Relaxed structures from a DFT study of Al at the coincidence interface of Ir(111) with N-terminated TiN(111)

They can include metastable forms and reference structures, such as a clean host or a free molecule. Learned potentials proposed many of the starting structures, and made any amorphous part.

A slab (AlIr92N52Ti39), relaxed in r2SCAN with the first 42 atoms held:
184
Lattice="10.8748 0 0 -5.4374 9.4178 0 0 0 32.82" pbc="T T F"
Ti 7.55 0.943 12.436
Ti 2.505 2.425 12.401
Ti 5.468 3.04 12.425
Ti 3.389 5.272 12.439
Ti 1.255 7.512 12.445
Ti 4.16 8.182 12.442
Ti -3.866 8.955 12.449
Ti 4.538 0.226 12.466
Ti -0.409 1.743 12.467
Ti 8.428 3.881 12.514
Ti 0.479 4.67 12.451
Ti 6.262 5.952 12.511
Ti -1.74 6.808 12.533
N 2.851 0.74 13.329
N 0.884 2.955 13.33
N 3.794 3.553 13.324
N 10.812 0.065 13.394
N 5.825 1.366 13.387
N 6.695 4.219 13.409
N -1.159 5.136 13.415
N 1.765 5.807 13.392
N 4.616 6.474 13.442
N -3.465 7.292 13.416
N -0.461 7.974 13.44
N 8.801 2.199 13.454
N 2.506 8.688 13.609
Ir -0.15 0.739 15.307
Ir 2.589 0.84 15.314
Ir 7.947 0.832 15.347
Ir 5.299 0.951 15.302
Ir -1.645 3.09 15.284
Ir 1.109 3.146 15.314
Ir 3.842 3.274 15.309
Ir 6.533 3.368 15.304
Ir -0.319 5.431 15.304
Ir 2.393 5.567 15.305
Ir 5.172 5.687 15.282
Ir -4.112 7.881 15.308
Ir -1.414 7.909 15.284
Ir 1.184 7.924 15.351
Ir 3.858 7.929 15.352
Ir -2.922 5.562 15.462
N 2.924 0.715 6.504
N 5.857 1.442 6.509
N 8.78 2.173 6.516
N 0.831 2.898 6.504
N 3.767 3.619 6.501
N 6.696 4.344 6.516
N -1.259 5.071 6.519
N 1.671 5.795 6.51
N 4.605 6.517 6.514
N -3.348 7.237 6.519
N -0.422 7.96 6.517
N 2.508 8.689 6.512
N 5.434 9.413 6.511
Ti 1.253 1.207 7.239
Ti 4.179 1.926 7.234
Ti 2.092 4.101 7.236
Ti 5.02 4.828 7.249
Ti 2.931 7 7.25
Ti 9.198 0.482 7.252
Ti 7.103 2.653 7.256
Ti -0.842 3.379 7.255
Ti -2.929 5.551 7.268
Ti 0 6.269 7.261
Ti 5.859 7.729 7.259
Ti -2.092 8.445 7.256
Ti 0.834 9.167 7.251
N 4.594 0.233 8.787
N 7.529 0.961 8.792
N -0.42 1.693 8.786
N 2.508 2.41 8.778
N 5.444 3.137 8.788
N 8.366 3.868 8.808
N 0.41 4.591 8.793
N 3.35 5.306 8.783
N 6.28 6.029 8.807
N -1.682 6.755 8.811
N 1.251 7.483 8.793
N 4.181 8.206 8.792
N -3.767 8.923 8.794
Ti 10.839 0.026 9.908
Ti 2.919 0.706 9.874
Ti 5.848 1.399 9.902
Ti 8.749 2.167 9.926
Ti 0.819 2.911 9.877
Ti 3.781 3.62 9.865
Ti 6.694 4.333 9.918
Ti -1.253 5.076 9.928
Ti 1.711 5.804 9.905
Ti 4.616 6.544 9.922
Ti -3.357 7.244 9.926
Ti -0.402 7.938 9.931
Ti 2.51 8.685 9.913
N 9.193 0.479 11.139
N 1.239 1.211 11.084
N 4.181 1.914 11.078
N 7.115 2.634 11.124
N -0.84 3.384 11.118
N 2.102 4.109 11.08
N 5.026 4.821 11.108
N 0.012 6.287 11.13
N 2.931 7.006 11.136
N 5.836 7.729 11.127
N -2.102 8.445 11.119
N 0.84 9.166 11.138
N -2.93 5.551 11.16
Ir 1.193 0.067 17.504
Ir 3.902 0.078 17.516
Ir 6.593 0.081 17.53
Ir 9.326 0.064 17.537
Ir -0.205 2.393 17.505
Ir 2.516 2.42 17.495
Ir 7.921 2.408 17.497
Ir 5.214 2.455 17.503
Ir -1.57 4.728 17.54
Ir 1.135 4.745 17.502
Ir 3.849 4.791 17.508
Ir 6.552 4.806 17.537
Ir -2.874 7.148 17.545
Ir -0.174 7.112 17.513
Ir 2.509 7.118 17.532
Ir 5.237 7.163 17.502
Ir 1.157 1.638 19.724
Ir 3.873 1.647 19.74
Ir 6.591 1.647 19.714
Ir 9.311 1.636 19.73
Ir -0.208 3.989 19.725
Ir 2.511 3.987 19.734
Ir 5.235 3.996 19.742
Ir 7.948 3.99 19.728
Ir 1.157 6.336 19.733
Ir 3.873 6.346 19.738
Ir 6.59 6.345 19.73
Ir -2.917 8.694 19.737
Ir -0.189 8.708 19.737
Ir 2.519 8.696 19.733
Ir 5.243 8.697 19.724
Ir -1.567 6.344 19.752
Ir -1.568 3.19 21.941
Ir 6.584 3.211 21.949
Ir -4.282 7.926 21.938
Ir 1.176 7.925 21.949
Ir -0.207 0.852 21.956
Ir 2.511 0.861 21.964
Ir 5.245 0.85 21.959
Ir 7.954 0.853 21.963
Ir 1.16 3.207 21.956
Ir 3.875 3.199 21.971
Ir -2.92 5.562 21.961
Ir -0.201 5.553 21.962
Ir 2.511 5.569 21.969
Ir 5.24 5.562 21.975
Ir -1.558 7.916 21.974
Ir 3.883 7.904 21.963
Ir 1.132 0.054 24.144
Ir 3.891 0.062 24.146
Ir -1.573 4.771 24.142
Ir -2.909 7.121 24.14
Ir 6.609 0.066 24.16
Ir 9.318 0.067 24.194
Ir -0.246 2.408 24.178
Ir 2.528 2.438 24.157
Ir 7.956 2.422 24.169
Ir 5.234 2.468 24.19
Ir 1.16 4.794 24.163
Ir 3.877 4.784 24.192
Ir 6.555 4.777 24.206
Ir -0.211 7.132 24.155
Ir 2.546 7.108 24.188
Ir 5.224 7.091 24.194
Ir 1.186 1.605 26.3
Ir 3.847 1.619 26.305
Ir 6.62 1.68 26.284
Ir 2.358 3.924 26.301
Ir 7.95 3.948 26.309
Ir -0.282 4.008 26.307
Ir 1.125 6.329 26.313
Ir 6.802 6.365 26.312
Ir 2.539 8.68 26.285
Ir 5.215 8.677 26.289
Ir -2.916 8.751 26.331
Ir -0.176 8.768 26.334
Al -1.488 6.409 26.43

A slab (AlIr92N52Ti39), relaxed in r2SCAN with the first 42 atoms held:
184
Lattice="10.8748 0 0 -5.4374 9.4178 0 0 0 32.82" pbc="T T F"
Ti 7.55 0.943 12.436
Ti 2.505 2.425 12.401
Ti 5.468 3.04 12.425
Ti 3.389 5.272 12.439
Ti 1.255 7.512 12.445
Ti 4.16 8.182 12.442
Ti -3.866 8.955 12.449
Ti 4.538 0.226 12.466
Ti -0.409 1.743 12.467
Ti 8.428 3.881 12.514
Ti 0.479 4.67 12.451
Ti 6.262 5.952 12.511
Ti -1.74 6.808 12.533
N 2.851 0.74 13.329
N 0.884 2.955 13.33
N 3.794 3.553 13.324
N 10.812 0.065 13.394
N 5.825 1.366 13.387
N 6.695 4.219 13.409
N -1.159 5.136 13.415
N 1.765 5.807 13.392
N 4.616 6.474 13.442
N -3.465 7.292 13.416
N -0.461 7.974 13.44
N 8.801 2.199 13.454
N 2.506 8.688 13.609
Ir -0.15 0.739 15.307
Ir 2.589 0.84 15.314
Ir 7.947 0.832 15.347
Ir 5.299 0.951 15.302
Ir -1.645 3.09 15.284
Ir 1.109 3.146 15.314
Ir 3.842 3.274 15.309
Ir 6.533 3.368 15.304
Ir -0.319 5.431 15.304
Ir 2.393 5.567 15.305
Ir 5.172 5.687 15.282
Ir -4.112 7.881 15.308
Ir -1.414 7.909 15.284
Ir 1.184 7.924 15.351
Ir 3.858 7.929 15.352
Ir -2.922 5.562 15.462
N 2.925 0.715 6.504
N 5.857 1.442 6.509
N 8.78 2.174 6.516
N 0.831 2.898 6.504
N 3.767 3.619 6.5
N 6.696 4.344 6.517
N -1.258 5.071 6.52
N 1.671 5.795 6.511
N 4.605 6.517 6.514
N -3.348 7.238 6.519
N -0.422 7.96 6.517
N 2.508 8.69 6.512
N 5.434 9.413 6.512
Ti 1.253 1.207 7.239
Ti 4.18 1.926 7.234
Ti 2.092 4.101 7.236
Ti 5.021 4.828 7.249
Ti 9.198 0.483 7.252
Ti 7.104 2.653 7.256
Ti -0.842 3.379 7.256
Ti -2.929 5.551 7.268
Ti 0.001 6.269 7.261
Ti 2.931 7 7.25
Ti 5.859 7.729 7.259
Ti -2.091 8.445 7.256
Ti 0.834 9.167 7.252
N 4.594 0.233 8.787
N 7.529 0.962 8.792
N -0.42 1.693 8.787
N 2.508 2.411 8.777
N 5.444 3.137 8.788
N 8.366 3.868 8.808
N 0.41 4.591 8.793
N 3.35 5.306 8.782
N 6.28 6.029 8.807
N -1.681 6.755 8.811
N 1.252 7.483 8.793
N 4.181 8.206 8.792
N -3.767 8.923 8.794
Ti 10.839 0.026 9.909
Ti 2.919 0.706 9.874
Ti 5.849 1.399 9.902
Ti 8.75 2.167 9.926
Ti 0.819 2.91 9.878
Ti 3.781 3.62 9.864
Ti 6.695 4.334 9.918
Ti -1.252 5.076 9.928
Ti 1.711 5.805 9.905
Ti 4.616 6.544 9.922
Ti -3.356 7.244 9.926
Ti -0.402 7.939 9.931
Ti 2.51 8.685 9.914
N 9.194 0.479 11.139
N 1.239 1.211 11.084
N 4.182 1.914 11.078
N 7.115 2.635 11.123
N -0.839 3.385 11.118
N 2.102 4.109 11.08
N 5.027 4.821 11.108
N 0.012 6.288 11.13
N 2.932 7.006 11.136
N 5.836 7.729 11.127
N -2.101 8.446 11.119
N 0.84 9.166 11.138
N -2.93 5.551 11.16
Ir 1.196 0.067 17.502
Ir 3.903 0.08 17.516
Ir 6.586 0.081 17.541
Ir 9.324 0.066 17.527
Ir -0.205 2.393 17.504
Ir 2.516 2.421 17.496
Ir 7.92 2.408 17.498
Ir 5.213 2.454 17.503
Ir -1.571 4.728 17.542
Ir 1.135 4.745 17.504
Ir 3.849 4.791 17.508
Ir 6.553 4.807 17.538
Ir -2.875 7.149 17.545
Ir -0.174 7.114 17.513
Ir 2.506 7.119 17.532
Ir 5.24 7.163 17.499
Ir 1.157 1.638 19.725
Ir 3.872 1.648 19.743
Ir 9.312 1.635 19.721
Ir 6.592 1.651 19.722
Ir -0.208 3.986 19.728
Ir 2.51 3.988 19.736
Ir 5.234 3.999 19.741
Ir 7.95 3.991 19.731
Ir -1.569 6.34 19.746
Ir 1.16 6.337 19.734
Ir 3.874 6.349 19.73
Ir 6.59 6.346 19.738
Ir -2.923 8.693 19.739
Ir 2.523 8.697 19.727
Ir 5.242 8.701 19.712
Ir -0.193 8.705 19.75
Ir 6.583 3.203 21.942
Ir -1.542 7.923 21.943
Ir 3.872 7.916 21.94
Ir -0.208 0.853 21.953
Ir 2.511 0.859 21.962
Ir 5.242 0.858 21.966
Ir 7.956 0.854 21.954
Ir -1.568 3.204 21.96
Ir 1.164 3.205 21.956
Ir 3.878 3.204 21.974
Ir -0.202 5.55 21.961
Ir -2.921 5.562 21.967
Ir 2.519 5.57 21.969
Ir 5.239 5.566 21.974
Ir -4.276 7.921 21.954
Ir 1.17 7.916 21.97
Ir 3.883 0.057 24.137
Ir 1.177 4.788 24.145
Ir -2.93 7.128 24.147
Ir -0.205 7.139 24.134
Ir 1.132 0.049 24.168
Ir 6.601 0.072 24.164
Ir 9.309 0.071 24.166
Ir -0.236 2.406 24.194
Ir 2.537 2.429 24.158
Ir 7.948 2.419 24.169
Ir 5.238 2.466 24.2
Ir -1.592 4.766 24.173
Ir 3.888 4.785 24.194
Ir 6.551 4.783 24.193
Ir 2.555 7.115 24.194
Ir 5.218 7.098 24.184
Ir 1.193 1.597 26.309
Ir 3.862 1.611 26.306
Ir 6.625 1.664 26.294
Ir 2.398 3.924 26.281
Ir 7.94 3.929 26.296
Ir -0.221 4.042 26.308
Ir 1.128 6.347 26.303
Ir -1.514 6.351 26.327
Al 6.705 6.414 26.294
Ir -2.893 8.737 26.33
Ir -0.202 8.699 26.328
Ir 2.555 8.711 26.293
Ir 5.172 8.719 26.294

A slab (AlIr92N52Ti39), relaxed in r2SCAN with the first 42 atoms held:
184
Lattice="10.8748 0 0 -5.4374 9.4178 0 0 0 32.82" pbc="T T F"
Ti 7.55 0.943 12.436
Ti 2.505 2.425 12.401
Ti 5.468 3.04 12.425
Ti 3.389 5.272 12.439
Ti 1.255 7.512 12.445
Ti 4.16 8.182 12.442
Ti -3.866 8.955 12.449
Ti 4.538 0.226 12.466
Ti -0.409 1.743 12.467
Ti 8.428 3.881 12.514
Ti 0.479 4.67 12.451
Ti 6.262 5.952 12.511
Ti -1.74 6.808 12.533
N 2.851 0.74 13.329
N 0.884 2.955 13.33
N 3.794 3.553 13.324
N 10.812 0.065 13.394
N 5.825 1.366 13.387
N 6.695 4.219 13.409
N -1.159 5.136 13.415
N 1.765 5.807 13.392
N 4.616 6.474 13.442
N -3.465 7.292 13.416
N -0.461 7.974 13.44
N 8.801 2.199 13.454
N 2.506 8.688 13.609
Ir -0.15 0.739 15.307
Ir 2.589 0.84 15.314
Ir 7.947 0.832 15.347
Ir 5.299 0.951 15.302
Ir -1.645 3.09 15.284
Ir 1.109 3.146 15.314
Ir 3.842 3.274 15.309
Ir 6.533 3.368 15.304
Ir -0.319 5.431 15.304
Ir 2.393 5.567 15.305
Ir 5.172 5.687 15.282
Ir -4.112 7.881 15.308
Ir -1.414 7.909 15.284
Ir 1.184 7.924 15.351
Ir 3.858 7.929 15.352
Ir -2.922 5.562 15.462
N 2.924 0.715 6.504
N 5.856 1.442 6.509
N 8.78 2.173 6.516
N 0.831 2.898 6.504
N 3.767 3.619 6.501
N 6.695 4.344 6.516
N -1.259 5.071 6.519
N 1.67 5.795 6.51
N 4.604 6.517 6.514
N -3.349 7.238 6.519
N -0.423 7.96 6.517
N 2.508 8.689 6.512
N 5.434 9.413 6.511
Ti 1.252 1.207 7.239
Ti 4.179 1.926 7.235
Ti 2.092 4.101 7.236
Ti 5.02 4.828 7.249
Ti 2.93 6.999 7.25
Ti 9.197 0.482 7.252
Ti 7.103 2.653 7.256
Ti -0.842 3.379 7.256
Ti -2.929 5.551 7.267
Ti 0 6.269 7.261
Ti 5.858 7.729 7.258
Ti -2.092 8.445 7.256
Ti 0.833 9.167 7.252
N 4.593 0.233 8.787
N 7.529 0.961 8.792
N -0.42 1.693 8.787
N 2.507 2.41 8.778
N 5.444 3.137 8.788
N 8.366 3.868 8.808
N 0.41 4.591 8.793
N 3.349 5.306 8.783
N 6.28 6.03 8.807
N -1.682 6.755 8.812
N 1.251 7.483 8.794
N 4.181 8.206 8.792
N -3.767 8.923 8.794
Ti 10.838 0.026 9.908
Ti 2.919 0.705 9.874
Ti 5.849 1.398 9.903
Ti 8.749 2.166 9.926
Ti 0.819 2.911 9.877
Ti 3.781 3.619 9.864
Ti 6.694 4.333 9.918
Ti -1.253 5.077 9.927
Ti 1.711 5.804 9.904
Ti 4.616 6.544 9.922
Ti -3.357 7.245 9.925
Ti -0.401 7.939 9.932
Ti 2.51 8.685 9.914
N 9.193 0.479 11.139
N 1.239 1.211 11.084
N 4.181 1.914 11.078
N 7.115 2.635 11.124
N -0.84 3.385 11.118
N 2.101 4.108 11.08
N 5.026 4.821 11.108
N 0.012 6.287 11.13
N 2.931 7.006 11.136
N 5.836 7.729 11.127
N -2.102 8.445 11.12
N 0.84 9.165 11.138
N -2.93 5.551 11.16
Ir 1.198 0.067 17.501
Ir 3.9 0.079 17.514
Ir 6.585 0.079 17.536
Ir 9.329 0.062 17.53
Ir -0.202 2.395 17.505
Ir 2.516 2.421 17.495
Ir 7.919 2.414 17.502
Ir 5.212 2.457 17.502
Ir -1.568 4.729 17.54
Ir 1.136 4.744 17.503
Ir 3.849 4.791 17.508
Ir 6.55 4.809 17.536
Ir -0.175 7.112 17.51
Ir 2.507 7.114 17.531
Ir 5.239 7.161 17.497
Ir -2.877 7.147 17.551
Ir 1.157 1.634 19.725
Ir 3.871 1.645 19.742
Ir 6.591 1.646 19.713
Ir 9.309 1.633 19.718
Ir -0.213 3.988 19.727
Ir 2.509 3.987 19.735
Ir 5.236 3.998 19.742
Ir 7.948 3.984 19.721
Ir 1.156 6.338 19.734
Ir 6.592 6.347 19.74
Ir 3.873 6.352 19.732
Ir -2.923 8.689 19.745
Ir -0.189 8.708 19.735
Ir 2.519 8.7 19.717
Ir 5.237 8.703 19.705
Ir -1.573 6.342 19.753
Ir -0.208 0.853 21.948
Ir 7.954 0.852 21.95
Ir 6.581 3.21 21.945
Ir 3.876 7.911 21.945
Ir 2.514 0.851 21.965
Ir 5.242 0.851 21.957
Ir -1.57 3.206 21.954
Ir 1.16 3.204 21.955
Ir 3.876 3.2 21.97
Ir -2.924 5.567 21.985
Ir -0.208 5.555 21.964
Ir 2.515 5.571 21.965
Ir 5.244 5.569 21.971
Ir -4.279 7.919 21.968
Ir -1.557 7.914 21.974
Ir 1.164 7.921 21.962
Ir 1.133 0.073 24.149
Ir 1.176 4.788 24.146
Al -2.885 7.155 24.139
Ir 3.887 0.067 24.154
Ir 6.608 0.077 24.155
Ir 9.312 0.072 24.157
Ir -0.235 2.406 24.185
Ir 2.534 2.43 24.158
Ir 7.951 2.421 24.161
Ir 5.234 2.473 24.193
Ir -1.573 4.755 24.154
Ir 3.883 4.783 24.198
Ir 6.546 4.76 24.198
Ir -0.193 7.139 24.151
Ir 2.559 7.107 24.188
Ir 5.201 7.104 24.192
Ir 6.735 6.431 26.207
Ir 1.179 1.609 26.296
Ir 3.864 1.621 26.302
Ir 6.63 1.67 26.28
Ir 2.392 3.921 26.287
Ir -0.218 4.028 26.295
Ir 7.933 3.961 26.28
Ir 1.137 6.346 26.3
Ir -1.548 6.356 26.3
Ir -2.905 8.709 26.303
Ir -0.171 8.717 26.323
Ir 2.564 8.715 26.279
Ir 5.199 8.699 26.279

A slab (AlIr92N52Ti39), relaxed in r2SCAN with the first 42 atoms held:
184
Lattice="10.8748 0 0 -5.4374 9.4178 0 0 0 32.82" pbc="T T F"
Ti 7.55 0.943 12.436
Ti 2.505 2.425 12.401
Ti 5.468 3.04 12.425
Ti 3.389 5.272 12.439
Ti 1.255 7.512 12.445
Ti 4.16 8.182 12.442
Ti -3.866 8.955 12.449
Ti 4.538 0.226 12.466
Ti -0.409 1.743 12.467
Ti 8.428 3.881 12.514
Ti 0.479 4.67 12.451
Ti 6.262 5.952 12.511
Ti -1.74 6.808 12.533
N 2.851 0.74 13.329
N 0.884 2.955 13.33
N 3.794 3.553 13.324
N 10.812 0.065 13.394
N 5.825 1.366 13.387
N 6.695 4.219 13.409
N -1.159 5.136 13.415
N 1.765 5.807 13.392
N 4.616 6.474 13.442
N -3.465 7.292 13.416
N -0.461 7.974 13.44
N 8.801 2.199 13.454
N 2.506 8.688 13.609
Ir -0.15 0.739 15.307
Ir 2.589 0.84 15.314
Ir 7.947 0.832 15.347
Ir 5.299 0.951 15.302
Ir -1.645 3.09 15.284
Ir 1.109 3.146 15.314
Ir 3.842 3.274 15.309
Ir 6.533 3.368 15.304
Ir -0.319 5.431 15.304
Ir 2.393 5.567 15.305
Ir 5.172 5.687 15.282
Ir -4.112 7.881 15.308
Ir -1.414 7.909 15.284
Ir 1.184 7.924 15.351
Ir 3.858 7.929 15.352
Ir -2.922 5.562 15.462
Al 6.283 6.036 5.586
N 6.67 4.456 6.421
N 4.716 6.485 6.417
N -3.426 7.164 6.429
N 2.918 0.691 6.479
N 5.864 1.456 6.479
N 8.761 2.196 6.488
N 0.832 2.901 6.486
N 3.773 3.614 6.534
N 1.701 5.804 6.482
N -0.434 7.962 6.487
N 2.518 8.681 6.48
N 5.428 9.415 6.541
N -1.255 5.081 6.55
Ti 7.088 2.679 7.224
Ti 2.959 7.002 7.221
Ti -2.099 8.427 7.232
Ti 0.837 9.168 7.245
Ti 9.163 0.509 7.264
Ti 1.263 1.229 7.259
Ti 4.177 1.886 7.25
Ti -0.832 3.364 7.276
Ti 2.074 4.102 7.258
Ti 0.041 6.288 7.272
Ti 4.923 4.734 7.474
Ti -2.794 5.519 7.494
Ti 5.823 7.867 7.479
N 4.596 0.239 8.734
N 7.535 0.959 8.742
N 5.457 3.141 8.742
N 3.363 5.32 8.737
N 1.248 7.483 8.742
N 4.182 8.193 8.744
N -0.427 1.708 8.764
N 2.498 2.396 8.758
N 8.354 3.874 8.763
N 0.431 4.592 8.772
N -1.69 6.764 8.766
N -3.766 8.911 8.752
N 6.282 6.027 8.858
Ti 10.824 0.046 9.944
Ti 2.896 0.686 9.882
Ti 5.829 1.407 9.884
Ti 8.75 2.194 9.924
Ti 0.82 2.911 9.887
Ti 3.764 3.59 9.918
Ti 1.739 5.796 9.9
Ti -0.39 7.924 9.917
Ti 2.525 8.703 9.904
Ti 6.698 4.343 9.97
Ti -1.219 5.085 9.975
Ti 4.624 6.531 9.968
Ti -3.369 7.23 9.983
N 9.183 0.482 11.141
N 1.241 1.216 11.089
N 4.184 1.902 11.079
N 7.115 2.627 11.121
N -0.836 3.381 11.122
N 2.098 4.107 11.085
N 5.019 4.811 11.123
N 0.021 6.298 11.133
N 2.927 7.011 11.133
N 5.833 7.738 11.14
N -2.096 8.449 11.116
N 0.843 9.166 11.123
N -2.919 5.55 11.173
Ir 1.198 0.068 17.502
Ir 3.904 0.079 17.517
Ir 6.586 0.081 17.541
Ir 9.326 0.066 17.527
Ir -0.203 2.395 17.501
Ir 2.516 2.422 17.494
Ir 7.92 2.409 17.497
Ir 5.212 2.455 17.505
Ir -1.57 4.728 17.54
Ir 1.135 4.745 17.504
Ir 3.849 4.792 17.505
Ir 6.551 4.807 17.535
Ir -2.874 7.149 17.546
Ir -0.175 7.116 17.513
Ir 2.504 7.118 17.533
Ir 5.238 7.163 17.495
Ir 1.156 1.639 19.722
Ir 3.872 1.648 19.742
Ir 9.309 1.633 19.719
Ir 6.588 1.656 19.721
Ir -0.209 3.988 19.725
Ir 2.512 3.989 19.733
Ir 5.237 4.002 19.743
Ir 7.949 3.992 19.728
Ir -1.573 6.34 19.749
Ir 1.159 6.338 19.734
Ir 6.592 6.348 19.733
Ir 3.876 6.351 19.731
Ir -2.927 8.692 19.742
Ir 2.525 8.691 19.726
Ir 5.242 8.7 19.71
Ir -0.198 8.703 19.756
Ir -0.206 0.856 21.942
Ir 7.95 0.851 21.942
Ir -1.566 3.205 21.948
Ir 6.582 3.205 21.948
Ir 3.874 7.913 21.948
Ir 2.513 0.861 21.957
Ir 5.234 0.857 21.969
Ir 1.169 3.209 21.95
Ir 3.878 3.209 21.971
Ir -2.925 5.562 21.974
Ir -0.2 5.551 21.956
Ir 2.522 5.569 21.966
Ir 5.241 5.568 21.973
Ir -4.278 7.919 21.959
Ir -1.563 7.912 21.968
Ir 1.165 7.911 21.972
Ir 3.882 0.06 24.132
Ir 6.595 0.07 24.136
Ir 9.303 0.087 24.148
Ir 1.185 4.79 24.144
Ir -0.203 7.138 24.13
Ir 1.132 0.04 24.164
Ir -0.219 2.417 24.16
Ir 2.541 2.437 24.156
Ir 7.957 2.407 24.15
Ir 5.24 2.479 24.204
Ir -1.602 4.772 24.169
Ir 3.91 4.799 24.202
Ir 6.57 4.796 24.2
Ir -2.97 7.107 24.211
Ir 2.566 7.113 24.197
Ir 5.239 7.109 24.193
Ir 1.183 1.613 26.298
Ir 3.849 1.597 26.297
Ir 6.627 1.649 26.276
Ir 8.04 3.799 26.268
Ir 2.42 3.938 26.279
Ir -0.214 4.03 26.297
Ir 1.109 6.344 26.294
Ir -1.526 6.362 26.288
Ir -2.893 8.723 26.291
Ir -0.191 8.708 26.323
Ir 2.542 8.723 26.275
Ir 5.109 8.881 26.268

A slab (AlIr92N52Ti39), relaxed in r2SCAN with the first 42 atoms held:
184
Lattice="10.8748 0 0 -5.4374 9.4178 0 0 0 32.82" pbc="T T F"
Ti 7.55 0.943 12.436
Ti 2.505 2.425 12.401
Ti 5.468 3.04 12.425
Ti 3.389 5.272 12.439
Ti 1.255 7.512 12.445
Ti 4.16 8.182 12.442
Ti -3.866 8.955 12.449
Ti 4.538 0.226 12.466
Ti -0.409 1.743 12.467
Ti 8.428 3.881 12.514
Ti 0.479 4.67 12.451
Ti 6.262 5.952 12.511
Ti -1.74 6.808 12.533
N 2.851 0.74 13.329
N 0.884 2.955 13.33
N 3.794 3.553 13.324
N 10.812 0.065 13.394
N 5.825 1.366 13.387
N 6.695 4.219 13.409
N -1.159 5.136 13.415
N 1.765 5.807 13.392
N 4.616 6.474 13.442
N -3.465 7.292 13.416
N -0.461 7.974 13.44
N 8.801 2.199 13.454
N 2.506 8.688 13.609
Ir -0.15 0.739 15.307
Ir 2.589 0.84 15.314
Ir 7.947 0.832 15.347
Ir 5.299 0.951 15.302
Ir -1.645 3.09 15.284
Ir 1.109 3.146 15.314
Ir 3.842 3.274 15.309
Ir 6.533 3.368 15.304
Ir -0.319 5.431 15.304
Ir 2.393 5.567 15.305
Ir 5.172 5.687 15.282
Ir -4.112 7.881 15.308
Ir -1.414 7.909 15.284
Ir 1.184 7.924 15.351
Ir 3.858 7.929 15.352
Ir -2.922 5.562 15.462
N 2.924 0.715 6.504
N 5.856 1.442 6.509
N 8.78 2.173 6.516
N 0.83 2.898 6.504
N 3.766 3.619 6.501
N 6.695 4.344 6.516
N -1.259 5.071 6.519
N 1.67 5.795 6.511
N 4.604 6.517 6.514
N -3.349 7.237 6.518
N -0.423 7.961 6.517
N 2.507 8.69 6.512
N 5.433 9.413 6.511
Ti 1.252 1.207 7.239
Ti 4.179 1.926 7.234
Ti 2.091 4.101 7.236
Ti 5.02 4.828 7.249
Ti 9.197 0.482 7.252
Ti 7.103 2.653 7.256
Ti -0.843 3.379 7.256
Ti -2.93 5.551 7.267
Ti -0.001 6.269 7.261
Ti 2.93 7 7.25
Ti 5.858 7.729 7.259
Ti -2.093 8.445 7.256
Ti 0.833 9.167 7.252
N 4.593 0.233 8.787
N 7.528 0.962 8.792
N -0.42 1.693 8.787
N 2.507 2.411 8.778
N 5.444 3.137 8.788
N 8.366 3.868 8.808
N 0.409 4.591 8.793
N 3.349 5.306 8.783
N 6.28 6.03 8.807
N -1.682 6.755 8.811
N 1.251 7.483 8.794
N 4.18 8.205 8.792
N -3.767 8.923 8.794
Ti 10.838 0.027 9.909
Ti 2.919 0.706 9.874
Ti 5.848 1.398 9.902
Ti 8.749 2.166 9.926
Ti 0.818 2.911 9.877
Ti 3.781 3.62 9.864
Ti 6.694 4.333 9.917
Ti -1.253 5.077 9.927
Ti 1.712 5.805 9.906
Ti 4.616 6.545 9.922
Ti -3.358 7.245 9.925
Ti -0.402 7.938 9.932
Ti 2.51 8.685 9.914
N 9.194 0.479 11.139
N 1.239 1.211 11.084
N 4.181 1.914 11.078
N 7.115 2.635 11.123
N -0.84 3.385 11.118
N 2.102 4.108 11.08
N 5.026 4.821 11.108
N 0.011 6.287 11.13
N 2.931 7.006 11.136
N 5.836 7.729 11.127
N -2.102 8.445 11.119
N 0.839 9.165 11.138
N -2.93 5.551 11.159
Ir 1.195 0.067 17.499
Ir 3.902 0.08 17.515
Ir 6.59 0.082 17.528
Ir 9.327 0.066 17.525
Ir -0.204 2.393 17.501
Ir 2.516 2.421 17.501
Ir 7.919 2.409 17.497
Ir 5.213 2.454 17.499
Ir -1.566 4.728 17.547
Ir 1.136 4.746 17.501
Ir 3.848 4.79 17.505
Ir 6.551 4.802 17.545
Ir -0.173 7.114 17.513
Ir 2.508 7.117 17.531
Ir 5.238 7.164 17.499
Ir -2.877 7.152 17.553
Ir 1.16 1.639 19.73
Ir 3.869 1.65 19.747
Ir 6.589 1.646 19.715
Ir 9.311 1.633 19.721
Ir -0.212 3.987 19.719
Ir 2.509 3.983 19.742
Ir 5.235 3.998 19.733
Ir 7.95 3.989 19.728
Ir -1.566 6.343 19.744
Ir 1.161 6.336 19.735
Ir 3.873 6.35 19.731
Ir 6.59 6.347 19.728
Ir -2.918 8.693 19.733
Ir -0.189 8.71 19.742
Ir 2.52 8.698 19.72
Ir 5.241 8.702 19.713
Ir -0.201 0.857 21.949
Ir 6.577 3.213 21.947
Ir -4.272 7.922 21.943
Ir 2.515 0.859 21.977
Ir 5.234 0.859 21.963
Ir 7.956 0.853 21.951
Ir -1.571 3.204 21.95
Ir 1.16 3.203 21.975
Ir 3.873 3.206 21.994
Ir -2.923 5.558 21.957
Ir -0.2 5.55 21.957
Ir 2.519 5.559 21.967
Ir 5.241 5.565 21.96
Ir -1.56 7.909 21.972
Ir 1.165 7.916 21.962
Ir 3.883 7.91 21.951
Ir 1.133 0.066 24.148
Al 2.523 2.403 24.146
Ir -1.58 4.756 24.14
Ir 1.18 4.776 24.145
Ir -2.927 7.124 24.128
Ir -0.186 7.136 24.139
Ir 3.894 0.059 24.156
Ir 6.607 0.078 24.159
Ir 9.315 0.073 24.175
Ir -0.258 2.405 24.194
Ir 7.95 2.415 24.181
Ir 5.235 2.457 24.188
Ir 3.892 4.799 24.206
Ir 6.535 4.768 24.189
Ir 2.555 7.105 24.194
Ir 5.202 7.085 24.193
Ir 2.42 3.899 26.231
Ir 1.186 1.612 26.253
Ir 3.837 1.613 26.27
Ir 6.618 1.67 26.284
Ir -0.201 4.028 26.282
Ir 7.927 3.967 26.282
Ir -1.54 6.339 26.314
Ir 1.121 6.343 26.294
Ir 6.718 6.41 26.286
Ir -2.915 8.717 26.316
Ir -0.176 8.713 26.328
Ir 2.547 8.703 26.278
Ir 5.198 8.673 26.282
